Relaxed surfaces of Mn2CoAs3 (P-3m1)

Miller indices refer to the conventional cell with roughly a = 3.7 Å, c = 16.2 Å. A slab's termination, or an adsorbate's site, needn't be the most stable one. Unless it was free, the lattice is the bulk crystal's, which may come from another functional.

A (01-12) slab (24 As, 8 Co and 16 Mn atoms, net moment 62.4 μB), relaxed in r2SCAN:
48
Lattice="3.7181 0 0 0 17.4167 0 0 0 27.3162" pbc="T T F"
As 1.859 8.485 7.569
Mn 0 10.173 7.949
As 1.859 11.932 8.151
As 0 14.546 8.838
Mn 0 7.701 9.137
Co 0 12.214 9.526
Mn 1.859 16.282 9.456
As 0 0.471 9.689
As 1.859 3.236 9.721
Mn 0 4.868 10.281
Co 1.859 13.826 10.269
As 1.859 6.628 10.512
As 0 9.904 10.523
Co 0 2.402 11.084
Mn 1.859 11.466 11.27
As 0 13.196 11.71
As 1.859 15.64 11.879
Mn 1.859 8.773 12.058
Mn 0 -0.002 12.181
As 1.859 1.784 12.5
As 0 4.216 12.695
Mn 1.859 6.043 13.083
Co 0 15.014 13.261
As 0 7.809 13.577
As 1.859 10.798 13.739
Co 1.859 3.593 14.056
Mn 0 12.564 14.234
As 1.859 14.391 14.621
As 0 16.823 14.816
Mn 1.859 1.192 15.135
Mn 0 9.834 15.258
As 0 2.967 15.437
As 1.859 5.411 15.606
Mn 0 7.141 16.046
Co 1.859 16.205 16.233
As 1.859 8.703 16.794
As 0 11.979 16.805
Co 0 4.781 17.047
Mn 1.859 13.74 17.035
As 1.859 0.719 17.627
As 0 15.372 17.595
Co 1.859 6.393 17.79
Mn 0 2.326 17.86
Mn 1.859 10.906 18.179
As 1.859 4.061 18.478
As 0 6.675 19.165
Mn 1.859 8.434 19.367
As 0 10.123 19.748

A (01-12) slab (24 As, 8 Co and 16 Mn atoms, net moment 65.5 μB), relaxed in r2SCAN:
48
Lattice="3.7181 0 0 0 17.4167 0 0 0 26.3091" pbc="T T F"
As 0 9.749 7.208
Mn 1.859 11.474 7.776
As 0 13.082 8.075
As 1.859 15.765 8.066
Mn 0 17.385 8.499
As 1.859 1.75 8.641
Mn 1.859 8.828 8.691
As 0 4.301 9.26
Co 0 15.034 9.492
Mn 1.859 5.984 9.921
Co 0 1.937 10.033
As 0 7.743 10.114
As 1.859 10.883 10.23
Mn 0 12.628 10.547
Co 1.859 3.579 10.732
As 1.859 14.417 10.895
As 0 16.928 11.049
Mn 1.859 1.209 11.674
Mn 0 9.88 11.709
As 0 2.98 12.188
As 1.859 5.377 12.401
Co 1.859 16.218 12.495
Mn 0 7.159 12.763
As 0 12.083 13.085
As 1.859 8.906 13.224
Mn 1.859 13.829 13.547
Co 0 4.77 13.814
As 0 15.612 13.908
As 1.859 0.592 14.122
Mn 0 2.363 14.635
Mn 1.859 11.109 14.6
As 1.859 4.061 15.26
As 0 6.572 15.414
Co 0 17.409 15.577
Mn 1.859 8.36 15.762
As 0 10.105 16.079
As 1.859 13.245 16.195
Co 1.859 1.635 16.276
Mn 0 15.004 16.388
Co 1.859 5.955 16.817
As 1.859 16.687 17.049
Mn 0 12.16 17.618
As 0 1.822 17.668
Mn 1.859 3.604 17.81
As 0 5.224 18.243
As 1.859 7.906 18.234
Mn 0 9.515 18.534
As 1.859 11.24 19.101

A (01-13) slab (48 As, 16 Co and 32 Mn atoms, net moment 125.2 μB), relaxed in r2SCAN:
96
Lattice="7.4362 0 0 -1.859 18.8463 0 0 0 25.439" pbc="T T F"
Mn 5.567 5.49 7.564
As 1.87 7.61 8.212
As 5.566 7.823 8.175
As 5.564 11.1 8.301
As 1.867 11.185 8.286
As 3.734 1.179 8.448
Mn 0.116 9.385 8.425
As -0.019 1.162 8.458
As -0.014 13.87 8.476
As 3.731 14.016 8.45
Mn 3.608 9.374 8.578
Mn 1.846 2.855 8.724
As 0.079 4.604 8.704
As 3.635 4.575 8.696
Mn 5.586 2.896 8.813
Mn 1.812 15.706 8.82
Mn 5.624 15.725 8.827
As 3.71 17.301 8.814
As 0.008 17.352 8.794
Co 3.737 11.923 9.265
Co -0.015 11.636 9.614
Co 1.862 0.581 9.922
Co 5.57 0.563 9.927
Mn 3.705 6.905 9.875
Mn 0.004 6.974 9.876
Co 1.836 13.385 9.985
Co 5.599 13.4 10.007
As 0.005 9.4 10.981
As 3.711 9.143 11.141
As 1.856 2.602 11.235
Mn 1.987 11.059 11.199
Mn 5.447 11.053 11.188
As 5.577 2.59 11.253
Mn -0.007 4.448 11.3
Mn 3.719 4.448 11.333
As 1.846 15.4 11.3
As 5.59 15.408 11.309
Mn 0.004 17.207 11.332
As 0.002 0.17 11.399
As 3.714 0.188 11.417
Mn 3.712 17.203 11.351
As 3.718 12.916 11.46
As 0 12.952 11.539
As 1.841 6.265 11.581
As 5.59 6.266 11.592
Co 0.001 2.179 12.672
Co 3.716 2.217 12.702
Mn 1.778 8.595 12.729
Mn 5.658 8.601 12.71
Co 3.721 14.978 12.737
Co -0.001 15.017 12.767
As 1.847 10.93 13.847
As 0 4.244 13.9
As 5.595 10.931 13.858
As 3.718 4.28 13.979
As -0.002 17.026 14.04
As 3.722 17.008 14.022
As 1.846 1.788 14.13
As 5.59 1.796 14.139
Mn 0.007 12.748 14.139
Mn 3.717 12.747 14.106
Mn 1.865 18.839 14.088
Mn 5.573 18.835 14.107
Mn 5.449 6.137 14.24
As 1.859 14.605 14.186
As 5.58 14.593 14.204
Mn 1.989 6.143 14.251
As 3.725 8.053 14.298
As -0.005 7.796 14.458
Co 1.837 3.796 15.432
Co 5.6 3.811 15.454
Co 1.866 16.633 15.512
Co 5.574 16.615 15.517
Mn -0.004 10.222 15.563
Mn 3.731 10.29 15.564
Co 0.015 5.559 15.825
Co 3.7 5.273 16.174
Mn 1.812 1.471 16.612
Mn 5.624 1.49 16.619
Mn 1.85 14.3 16.626
As 1.867 18.741 16.625
As 5.569 18.69 16.645
As -0.079 12.592 16.735
As 3.801 12.621 16.743
Mn 5.591 14.341 16.715
Mn 3.828 7.822 16.861
As 3.705 3.18 16.989
As 0.014 3.326 16.963
Mn -0.116 7.811 17.014
As 0.019 16.034 16.981
As 3.702 16.016 16.991
As 1.872 6.096 17.138
As 5.57 6.011 17.153
As 5.566 9.586 17.227
As 1.87 9.373 17.264
Mn 1.869 11.706 17.875

A (10-10) slab (24 As, 8 Co and 16 Mn atoms, net moment 64.5 μB), relaxed in r2SCAN:
48
Lattice="3.7181 0 0 0 16.1823 0 0 0 26.0865" pbc="T T F"
As 0 3.651 7.189
As 0 9.618 7.157
As 0 14.679 7.25
Mn 1.859 5.124 8.226
Mn 1.859 8.21 8.219
Co 1.859 2.638 8.289
Mn 1.859 11 8.278
Co 1.859 13.687 8.335
Mn 1.859 16.162 8.279
As 0 6.662 9.12
As 0 1.47 9.22
As 0 12.495 9.233
As 1.859 3.694 10.399
As 1.859 9.56 10.416
As 1.859 14.7 10.441
Mn 0 0.014 11.445
Co 0 2.607 11.43
Mn 0 5.215 11.371
Mn 0 8.094 11.402
Mn 0 11.001 11.459
Co 0 13.582 11.456
As 1.859 1.477 12.488
As 1.859 6.655 12.47
As 1.859 12.461 12.52
As 0 3.721 13.566
As 0 9.527 13.617
As 0 14.705 13.598
Co 1.859 2.6 14.63
Mn 1.859 5.181 14.628
Mn 1.859 16.168 14.642
Mn 1.859 8.089 14.684
Mn 1.859 10.967 14.716
Co 1.859 13.575 14.657
As 0 1.483 15.646
As 0 6.622 15.67
As 0 12.488 15.687
As 1.859 3.687 16.853
As 1.859 14.712 16.866
As 1.859 9.52 16.967
Mn 0 0.02 17.807
Co 0 2.495 17.752
Mn 0 5.183 17.808
Co 0 13.544 17.798
Mn 0 7.972 17.867
Mn 0 11.059 17.861
As 1.859 1.503 18.837
As 1.859 6.564 18.929
As 1.859 12.531 18.898

A (01-11) slab (24 As, 8 Co and 16 Mn atoms, net moment 63.4 μB), relaxed in r2SCAN with the first 18 atoms held:
48
Lattice="3.7181 0 0 -1.859 16.4996 0 0 0 27.4302" pbc="T T F"
Co 0 14.578 11.57
As 0 2.285 11.828
Mn 0 12.029 12.078
As 1.859 4.69 12.443
Mn 0 9.192 12.642
As 1.859 13.695 12.84
Mn 0 6.356 13.206
As 0 16.1 13.456
Co 0 3.807 13.714
As 1.859 7.997 13.974
Mn 0 1.257 14.221
As 0 11.016 14.468
Co 1.859 15.207 14.728
As 1.859 2.913 14.986
Mn 1.859 12.657 15.236
As 0 5.319 15.601
Mn 1.859 9.821 15.8
As 0 14.323 15.998
As 0 14.952 7.31
Mn 0 0.111 8.104
As 0 9.867 8.147
Co 1.859 14.111 8.521
As 1.859 1.599 8.769
Mn 1.859 11.442 8.976
As 0 4.241 9.344
Mn 1.859 8.7 9.459
As 0 13.088 9.596
Mn 1.859 5.746 10.182
As 1.859 15.486 10.4
Co 1.859 3.2 10.538
As 0 7.411 10.692
Mn 1.859 0.644 11.079
As 1.859 10.429 11.352
Mn 1.859 6.977 16.34
As 0 0.249 16.707
Co 1.859 4.441 16.875
As 0 8.466 17.197
Mn 1.859 1.919 17.321
As 1.859 11.687 17.704
Co 0 15.776 17.846
Co 0 5.913 17.91
As 0 3.525 18.178
Mn 0 13.347 18.379
Mn 0 10.395 18.894
As 1.859 14.985 19.111
As 1.859 6.071 19.288
Mn 0 7.78 19.703
As 1.859 9.404 20.332

A (01-12) slab (18 As, 6 Co and 12 Mn atoms, net moment 42.6 μB), relaxed in RPBE:
36
Lattice="3.7352 0 0 0 17.2959 0 0 0 24.333" pbc="T T F"
As 1.868 8.306 7.618
Mn 0 9.969 7.962
As 1.868 11.741 8.102
As 0 14.381 8.854
Mn 0 7.59 9.218
As 1.868 3.263 9.532
Co 0 12.021 9.52
Mn 1.868 16.121 9.527
As 0 0.426 9.623
Mn 0 4.872 10.223
Co 1.868 13.694 10.326
As 1.868 6.561 10.57
As 0 9.746 10.588
Co 0 2.419 10.92
Mn 1.868 11.309 11.295
As 0 13.092 11.706
As 1.868 15.472 11.995
Mn 0 0 12.167
Mn 1.868 8.648 12.167
As 1.868 1.824 12.338
As 0 4.204 12.627
Mn 1.868 5.986 13.038
Co 0 14.877 13.413
As 0 7.55 13.745
As 1.868 10.735 13.763
Co 1.868 3.602 14.008
Mn 0 12.424 14.11
As 0 16.87 14.71
Mn 1.868 1.174 14.806
Co 0 5.275 14.813
As 1.868 14.033 14.801
Mn 0 9.706 15.115
As 0 2.915 15.479
As 1.868 5.555 16.231
Mn 0 7.327 16.371
As 1.868 8.99 16.715

A (01-12) slab with H added as an adsorbate (36 As, 12 Co, 1 H and 24 Mn atoms, net moment 84.4 μB), relaxed in RPBE with the first 38 atoms held:
73
Lattice="7.4703 0 0 0 17.2959 0 0 0 24.333" pbc="T T F"
As 1.868 8.306 6.368
As 5.603 8.306 6.368
Mn 0 9.969 6.712
Mn 3.735 9.969 6.712
As 1.868 11.741 6.852
As 5.603 11.741 6.852
As 0 14.381 7.604
As 3.735 14.381 7.604
Mn 0 7.59 7.968
Mn 3.735 7.59 7.968
As 1.868 3.263 8.282
As 5.603 3.263 8.282
Co 0 12.021 8.27
Co 3.735 12.021 8.27
Mn 1.868 16.121 8.277
Mn 5.603 16.121 8.277
As 0 0.426 8.373
As 3.735 0.426 8.373
Mn 0 4.872 8.973
Mn 3.735 4.872 8.973
Co 1.868 13.694 9.076
Co 5.603 13.694 9.076
As 1.868 6.561 9.32
As 5.603 6.561 9.32
As 0 9.746 9.338
As 3.735 9.746 9.338
Co 0 2.419 9.67
Co 3.735 2.419 9.67
Mn 1.868 11.309 10.045
Mn 5.603 11.309 10.045
As 0 13.092 10.456
As 3.735 13.092 10.456
As 1.868 15.472 10.745
As 5.603 15.472 10.745
Mn 0 0 10.917
Mn 3.735 0 10.917
Mn 1.868 8.648 10.917
Mn 5.603 8.648 10.917
As 1.869 1.827 11.089
As 5.601 1.827 11.089
As 0 4.21 11.38
As 3.735 4.216 11.379
Mn 1.852 6.002 11.808
Mn 5.619 6.002 11.808
Co 0 14.857 12.162
Co 3.735 14.876 12.161
As 0 7.615 12.51
As 3.735 7.568 12.489
As 1.889 10.719 12.469
As 5.581 10.719 12.469
Co 1.867 3.609 12.758
Co 5.603 3.609 12.758
Mn 3.735 12.425 12.849
Mn 0 12.378 12.939
As 1.865 14.033 13.546
As 5.606 14.033 13.546
As 0 16.863 13.455
As 3.735 16.869 13.461
Mn 1.867 1.174 13.554
Mn 5.603 1.174 13.554
Co 0 5.283 13.581
Co 3.735 5.297 13.57
Mn 3.735 9.724 13.851
Mn 0 9.833 13.897
As 0 2.918 14.225
As 3.735 2.924 14.221
H 0 11.488 14.457
As 1.864 5.6 14.984
As 5.606 5.6 14.984
Mn 0 7.386 15.09
Mn 3.735 7.365 15.103
As 1.867 9.027 15.454
As 5.604 9.027 15.454

A (01-12) slab (36 As, 12 Co and 24 Mn atoms, net moment 85 μB), relaxed in RPBE with the first 38 atoms held:
72
Lattice="7.4703 0 0 0 17.2959 0 0 0 24.333" pbc="T T F"
As 1.868 8.306 6.368
As 5.603 8.306 6.368
Mn 0 9.969 6.712
Mn 3.735 9.969 6.712
As 1.868 11.741 6.852
As 5.603 11.741 6.852
As 0 14.381 7.604
As 3.735 14.381 7.604
Mn 0 7.59 7.968
Mn 3.735 7.59 7.968
As 1.868 3.263 8.282
As 5.603 3.263 8.282
Co 0 12.021 8.27
Co 3.735 12.021 8.27
Mn 1.868 16.121 8.277
Mn 5.603 16.121 8.277
As 0 0.426 8.373
As 3.735 0.426 8.373
Mn 0 4.872 8.973
Mn 3.735 4.872 8.973
Co 1.868 13.694 9.076
Co 5.603 13.694 9.076
As 1.868 6.561 9.32
As 5.603 6.561 9.32
As 0 9.746 9.338
As 3.735 9.746 9.338
Co 0 2.419 9.67
Co 3.735 2.419 9.67
Mn 1.868 11.309 10.045
Mn 5.603 11.309 10.045
As 0 13.092 10.456
As 3.735 13.092 10.456
As 1.868 15.472 10.745
As 5.603 15.472 10.745
Mn 0 0 10.917
Mn 3.735 0 10.917
Mn 1.868 8.648 10.917
Mn 5.603 8.648 10.917
As 1.868 1.821 11.087
As 5.603 1.821 11.087
As 0 4.203 11.376
As 3.735 4.204 11.377
Mn 1.866 5.987 11.788
Mn 5.604 5.987 11.788
Co 0 14.873 12.164
Co 3.735 14.875 12.164
As 0 7.555 12.491
As 3.735 7.551 12.49
As 1.869 10.734 12.509
As 5.602 10.734 12.509
Co 1.867 3.604 12.756
Co 5.603 3.604 12.756
Mn 0 12.421 12.854
Mn 3.735 12.423 12.858
As 0 16.866 13.462
As 3.735 16.867 13.461
Mn 1.867 1.173 13.554
Mn 5.603 1.173 13.554
Co 0 5.278 13.565
Co 3.735 5.276 13.563
As 1.867 14.032 13.551
As 5.604 14.032 13.551
Mn 0 9.711 13.855
Mn 3.735 9.708 13.854
As 0 2.914 14.221
As 3.735 2.916 14.222
As 1.868 5.563 14.982
As 5.602 5.563 14.982
Mn 0 7.336 15.112
Mn 3.735 7.335 15.113
As 1.868 9.001 15.457
As 5.602 9.001 15.457

A (01-12) slab with S added as an adsorbate (36 As, 12 Co, 24 Mn and 1 S atoms, net moment 84.2 μB), relaxed in RPBE with the first 38 atoms held:
73
Lattice="7.4703 0 0 0 17.2959 0 0 0 24.333" pbc="T T F"
As 1.868 8.306 6.368
As 5.603 8.306 6.368
Mn 0 9.969 6.712
Mn 3.735 9.969 6.712
As 1.868 11.741 6.852
As 5.603 11.741 6.852
As 0 14.381 7.604
As 3.735 14.381 7.604
Mn 0 7.59 7.968
Mn 3.735 7.59 7.968
As 1.868 3.263 8.282
As 5.603 3.263 8.282
Co 0 12.021 8.27
Co 3.735 12.021 8.27
Mn 1.868 16.121 8.277
Mn 5.603 16.121 8.277
As 0 0.426 8.373
As 3.735 0.426 8.373
Mn 0 4.872 8.973
Mn 3.735 4.872 8.973
Co 1.868 13.694 9.076
Co 5.603 13.694 9.076
As 1.868 6.561 9.32
As 5.603 6.561 9.32
As 0 9.746 9.338
As 3.735 9.746 9.338
Co 0 2.419 9.67
Co 3.735 2.419 9.67
Mn 1.868 11.309 10.045
Mn 5.603 11.309 10.045
As 0 13.092 10.456
As 3.735 13.092 10.456
As 1.868 15.472 10.745
As 5.603 15.472 10.745
Mn 0 0 10.917
Mn 3.735 0 10.917
Mn 1.868 8.648 10.917
Mn 5.603 8.648 10.917
As 1.87 1.836 11.105
As 5.602 1.814 11.071
As 0.018 4.208 11.388
As 3.73 4.221 11.378
Mn 5.638 5.991 11.784
Mn 1.843 6.025 11.869
Co 3.733 14.878 12.115
Co 7.464 14.874 12.172
As 5.579 10.767 12.447
As 3.749 7.583 12.462
As 7.469 7.673 12.52
As 1.88 10.642 12.54
Co 5.612 3.585 12.705
Co 1.874 3.631 12.789
Mn 3.686 12.435 12.856
Mn 0.036 12.394 12.953
As 3.728 16.865 13.445
Mn 5.604 1.164 13.528
As 0.014 16.874 13.461
Mn 1.875 1.199 13.584
Co 3.845 5.289 13.582
Co 7.376 5.32 13.603
As 1.883 14.098 13.557
As 5.572 14.055 13.557
Mn 3.858 9.704 13.894
Mn 7.329 9.841 14.009
As 3.791 2.929 14.219
As 7.427 2.939 14.215
As 1.879 5.378 14.952
Mn 3.394 7.338 14.999
Mn 0.414 7.385 15.033
As 5.615 5.905 15.102
S 7.328 11.796 15.119
As 5.62 8.56 15.495
As 1.934 9.242 15.504

A (01-12) slab with H added as an adsorbate (36 As, 12 Co, 1 H and 24 Mn atoms, net moment 84.5 μB), relaxed in RPBE with the first 38 atoms held:
73
Lattice="7.4703 0 0 0 17.2959 0 0 0 24.333" pbc="T T F"
As 1.868 8.306 6.368
As 5.603 8.306 6.368
Mn 0 9.969 6.712
Mn 3.735 9.969 6.712
As 1.868 11.741 6.852
As 5.603 11.741 6.852
As 0 14.381 7.604
As 3.735 14.381 7.604
Mn 0 7.59 7.968
Mn 3.735 7.59 7.968
As 1.868 3.263 8.282
As 5.603 3.263 8.282
Co 0 12.021 8.27
Co 3.735 12.021 8.27
Mn 1.868 16.121 8.277
Mn 5.603 16.121 8.277
As 0 0.426 8.373
As 3.735 0.426 8.373
Mn 0 4.872 8.973
Mn 3.735 4.872 8.973
Co 1.868 13.694 9.076
Co 5.603 13.694 9.076
As 1.868 6.561 9.32
As 5.603 6.561 9.32
As 0 9.746 9.338
As 3.735 9.746 9.338
Co 0 2.419 9.67
Co 3.735 2.419 9.67
Mn 1.868 11.309 10.045
Mn 5.603 11.309 10.045
As 0 13.092 10.456
As 3.735 13.092 10.456
As 1.868 15.472 10.745
As 5.603 15.472 10.745
Mn 0 0 10.917
Mn 3.735 0 10.917
Mn 1.868 8.648 10.917
Mn 5.603 8.648 10.917
As 1.867 1.836 11.107
As 5.603 1.817 11.077
As 0.008 4.218 11.386
As 3.723 4.21 11.388
Mn 5.584 5.985 11.775
Mn 1.882 6.015 11.856
Co 3.74 14.856 12.167
Co 7.469 14.877 12.167
As 5.624 10.775 12.439
As 3.741 7.632 12.488
As 7.461 7.581 12.468
As 1.844 10.654 12.516
Co 5.601 3.592 12.715
Co 1.865 3.635 12.79
Mn 0.043 12.416 12.843
Mn 3.7 12.364 12.949
Mn 5.599 1.169 13.537
As 5.603 14.01 13.537
As 0.011 16.88 13.455
As 3.723 16.869 13.454
Mn 1.87 1.206 13.591
Co 3.831 5.326 13.605
Co 7.37 5.319 13.596
As 1.872 14.052 13.551
Mn 7.346 9.717 13.869
Mn 3.852 9.816 13.894
As 3.778 2.95 14.22
As 7.423 2.944 14.222
H 3.781 11.478 14.467
As 1.867 5.417 14.96
Mn 0.355 7.382 15.031
Mn 3.35 7.417 15.015
As 5.594 5.931 15.099
As 5.59 8.629 15.454
As 1.847 9.295 15.451

A (01-12) slab (36 As, 12 Co and 24 Mn atoms, net moment 85.3 μB), relaxed in RPBE with the first 38 atoms held:
72
Lattice="7.4703 0 0 0 17.2959 0 0 0 24.333" pbc="T T F"
As 1.868 8.306 6.368
As 5.603 8.306 6.368
Mn 0 9.969 6.712
Mn 3.735 9.969 6.712
As 1.868 11.741 6.852
As 5.603 11.741 6.852
As 0 14.381 7.604
As 3.735 14.381 7.604
Mn 0 7.59 7.968
Mn 3.735 7.59 7.968
As 1.868 3.263 8.282
As 5.603 3.263 8.282
Co 0 12.021 8.27
Co 3.735 12.021 8.27
Mn 1.868 16.121 8.277
Mn 5.603 16.121 8.277
As 0 0.426 8.373
As 3.735 0.426 8.373
Mn 0 4.872 8.973
Mn 3.735 4.872 8.973
Co 1.868 13.694 9.076
Co 5.603 13.694 9.076
As 1.868 6.561 9.32
As 5.603 6.561 9.32
As 0 9.746 9.338
As 3.735 9.746 9.338
Co 0 2.419 9.67
Co 3.735 2.419 9.67
Mn 1.868 11.309 10.045
Mn 5.603 11.309 10.045
As 0 13.092 10.456
As 3.735 13.092 10.456
As 1.868 15.472 10.745
As 5.603 15.472 10.745
Mn 0 0 10.917
Mn 3.735 0 10.917
Mn 1.868 8.648 10.917
Mn 5.603 8.648 10.917
As 1.868 1.827 11.107
As 5.602 1.804 11.073
As 0.01 4.201 11.382
As 3.723 4.2 11.382
Mn 1.867 5.995 11.832
Mn 5.601 5.962 11.753
Co 3.738 14.877 12.168
Co 7.467 14.874 12.166
As 3.744 7.56 12.469
As 7.459 7.557 12.468
As 5.602 10.802 12.488
As 1.868 10.647 12.568
Co 5.602 3.576 12.708
Co 1.866 3.626 12.793
Mn 0.06 12.411 12.853
Mn 3.675 12.414 12.851
Mn 5.602 1.161 13.535
As 5.603 13.995 13.54
As 0.012 16.871 13.458
As 3.722 16.873 13.463
Mn 1.867 1.201 13.594
Co 3.836 5.3 13.591
Co 7.364 5.296 13.592
As 1.868 14.064 13.561
Mn 3.867 9.694 13.881
Mn 7.336 9.692 13.877
As 3.783 2.933 14.224
As 7.42 2.928 14.227
As 1.864 5.368 14.947
Mn 0.369 7.348 15.03
Mn 3.361 7.348 15.033
As 5.6 5.887 15.11
As 5.601 8.577 15.473
As 1.864 9.252 15.454
